Relaxed surfaces of Dy2Ga2Al (Immm)

Miller indices refer to the conventional cell with roughly a = 4.2 Å, b = 5.9 Å, c = 8.8 Å. A slab's termination, or an adsorbate's site, needn't be the most stable one. Unless it was free, the lattice is the bulk crystal's, which may come from another functional.

A (112) slab (4 Al, 8 Dy and 8 Ga atoms), relaxed in r2SCAN:
20
Lattice="5.7494 0 0 -1.4972 6.9673 0 0 0 24.6068" pbc="T T F"
Ga 2.814 2.845 7.713
Dy 1.456 0.269 8.113
Al 2.834 5.303 8.399
Dy 0.059 3.583 8.526
Ga 4.329 0.989 8.73
Ga 4.468 5.615 10.355
Dy 2.928 2.999 10.816
Al 0.126 1.199 10.927
Dy 1.587 6.371 11.142
Ga 0.03 3.742 11.563
Ga 1.684 1.383 13.044
Dy 4.378 5.721 13.465
Al 1.588 3.925 13.679
Dy 4.535 2.126 13.791
Ga 1.497 6.477 14.252
Ga 3.134 4.136 15.877
Dy 1.654 1.541 16.081
Al 3.131 6.789 16.208
Dy 0.258 4.855 16.493
Ga 4.649 2.279 16.894

A (011) slab (3 Al, 6 Dy and 6 Ga atoms), relaxed in r2SCAN:
15
Lattice="4.0969 0 0 2.0484 5.3721 0 0 0 27.9725" pbc="T T F"
Dy 4.097 0.014 7.715
Ga 4.097 3.086 7.669
Al 2.048 2.26 9.147
Ga 4.097 1.383 10.425
Dy 4.097 4.456 10.471
Dy 2.048 2.22 12.587
Ga 2.048 5.288 12.64
Al 4.097 4.415 13.986
Ga 2.048 3.542 15.332
Dy 4.097 1.238 15.385
Ga 2.048 2.075 17.548
Dy 4.097 4.374 17.502
Al 4.097 1.198 18.825
Ga 2.048 0.372 20.304
Dy 2.048 3.444 20.258

A (132) slab (7 Al, 14 Dy and 14 Ga atoms), relaxed in r2SCAN:
35
Lattice="5.7494 0 0 -1.5865 11.4563 0 0 0 26.2532" pbc="T T F"
Ga 1.471 8.736 7.725
Dy 4.338 9.856 8.142
Dy 1.478 3.928 8.467
Al 3.001 6.767 8.481
Ga 4.321 4.62 8.74
Ga 1.372 0.937 9.178
Dy 4.236 1.846 9.662
Al 1.302 10.296 9.94
Dy 0.076 7.278 9.977
Ga 2.985 8.38 10.397
Ga -0.05 4.396 10.927
Al 1.494 2.352 11.439
Dy 2.831 5.438 11.408
Dy -1.404 10.797 11.596
Ga 3.06 0.351 12.024
Ga 4.239 7.913 12.626
Dy 1.362 8.906 13.036
Al 0.038 5.847 13.127
Dy 4.462 2.787 13.217
Ga 1.586 3.78 13.628
Ga 2.764 11.342 14.229
Dy 1.479 0.897 14.658
Dy 2.994 6.256 14.845
Al 4.331 9.342 14.814
Ga 0.125 7.297 15.327
Ga 2.84 3.314 15.856
Al 4.522 1.398 16.313
Dy -0.001 4.416 16.277
Dy 1.588 9.847 16.592
Ga -1.297 10.756 17.075
Ga 1.504 7.074 17.513
Al 2.824 4.926 17.772
Dy 4.346 7.766 17.786
Dy 1.486 1.837 18.111
Ga 4.353 2.957 18.528

A (001) slab (6 Al, 12 Dy and 12 Ga atoms, net moment 3.5 μB), relaxed in r2SCAN with the first 12 atoms held:
30
Lattice="4.0969 0 0 0 11.6621 0 0 0 28.8764" pbc="T T F"
Dy 0 2.916 12.182
Dy 0 8.747 12.182
Dy 2.048 0 12.898
Dy 2.048 5.831 12.898
Ga 0 1.294 14.796
Al 2.048 2.916 14.796
Ga 0 4.537 14.796
Ga 0 7.125 14.796
Al 2.048 8.747 14.796
Ga 0 10.368 14.796
Dy 2.048 0 16.694
Dy 2.048 5.831 16.694
Dy 2.048 11.658 7.761
Dy 0 2.841 8.487
Dy 0 8.82 8.495
Al 0 0 10.226
Ga 2.048 4.261 10.177
Ga 2.048 7.393 10.168
Ga 2.048 1.645 10.303
Ga 2.048 10.016 10.311
Al 0 5.828 10.549
Dy 0 2.912 17.485
Dy 0 8.746 17.517
Al 0 0.043 19.025
Al 0 5.785 19.016
Ga 2.048 7.433 19.276
Ga 2.048 10.06 19.28
Ga 2.048 1.488 19.543
Ga 2.048 4.351 19.554
Dy 0 2.918 20.993

A (013) slab (4 Al, 8 Dy and 8 Ga atoms, net moment 2.7 μB), relaxed in r2SCAN:
20
Lattice="4.0969 0 0 2.0484 9.8418 0 0 0 24.8469" pbc="T T F"
Ga 4.097 0.909 7.73
Dy 4.097 5.88 8.182
Dy 2.048 2.813 8.714
Al 4.097 9.412 8.749
Ga 2.048 7.918 9.035
Ga 2.048 5.573 10.322
Dy 4.097 0.682 10.837
Al 4.097 4.073 10.94
Dy 4.097 7.561 11.447
Ga 2.048 2.741 11.829
Ga 2.048 0.351 13.018
Dy 2.048 5.373 13.4
Al 2.048 8.861 13.907
Dy 4.097 2.411 14.01
Ga 4.097 7.361 14.525
Ga 4.097 5.017 15.812
Dy 2.048 0.279 16.133
Al 2.048 3.522 16.098
Dy 2.048 7.054 16.665
Ga 4.097 2.184 17.117

A (001) slab (3 Al, 6 Dy and 6 Ga atoms, net moment 0.9 μB), relaxed in r2SCAN:
15
Lattice="4.0969 0 0 0 5.831 0 0 0 28.1604" pbc="T T F"
Dy 2.048 0 7.876
Ga 0 1.371 9.429
Ga 0 4.46 9.429
Al 2.048 2.916 9.909
Dy 2.048 0 11.413
Dy 0 2.916 12.241
Al 0 0 14.08
Ga 2.048 1.593 14.08
Ga 2.048 4.238 14.08
Dy 0 2.916 15.92
Dy 2.048 0 16.747
Al 2.048 2.916 18.252
Ga 0 1.371 18.732
Ga 0 4.46 18.732
Dy 2.048 0 20.285

A (015) slab (6 Al, 12 Dy and 12 Ga atoms, net moment 0.9 μB), relaxed in r2SCAN:
30
Lattice="4.0969 0 0 2.0484 15.2599 0 0 0 25.863" pbc="T T F"
Dy 2.048 0.86 8.022
Ga 4.096 5.613 8.238
Ga 4.097 2.639 8.933
Al 2.048 4.139 8.982
Dy 4.097 10.427 9.414
Dy 2.048 7.312 9.507
Ga 4.097 0.011 9.914
Ga 2.048 12.317 10.531
Al 4.096 13.911 10.747
Dy 4.097 4.85 11.233
Dy 2.049 1.794 11.396
Ga 2.048 9.761 11.408
Al 4.097 8.234 11.954
Ga 2.048 6.727 12.531
Dy 4.097 11.596 12.851
Dy 2.048 14.571 13.012
Ga 2.049 4.18 13.332
Al 4.097 2.673 13.909
Ga 2.049 1.146 14.455
Dy 2.048 9.113 14.467
Dy 4.097 6.057 14.63
Al 2.049 12.256 15.116
Ga 4.097 13.849 15.332
Ga 4.097 10.896 15.949
Dy 4.097 0.48 16.449
Dy 2.048 3.595 16.356
Al 2.049 6.768 16.881
Ga 4.097 8.268 16.93
Ga 4.097 5.294 17.625
Dy 2.049 10.047 17.841
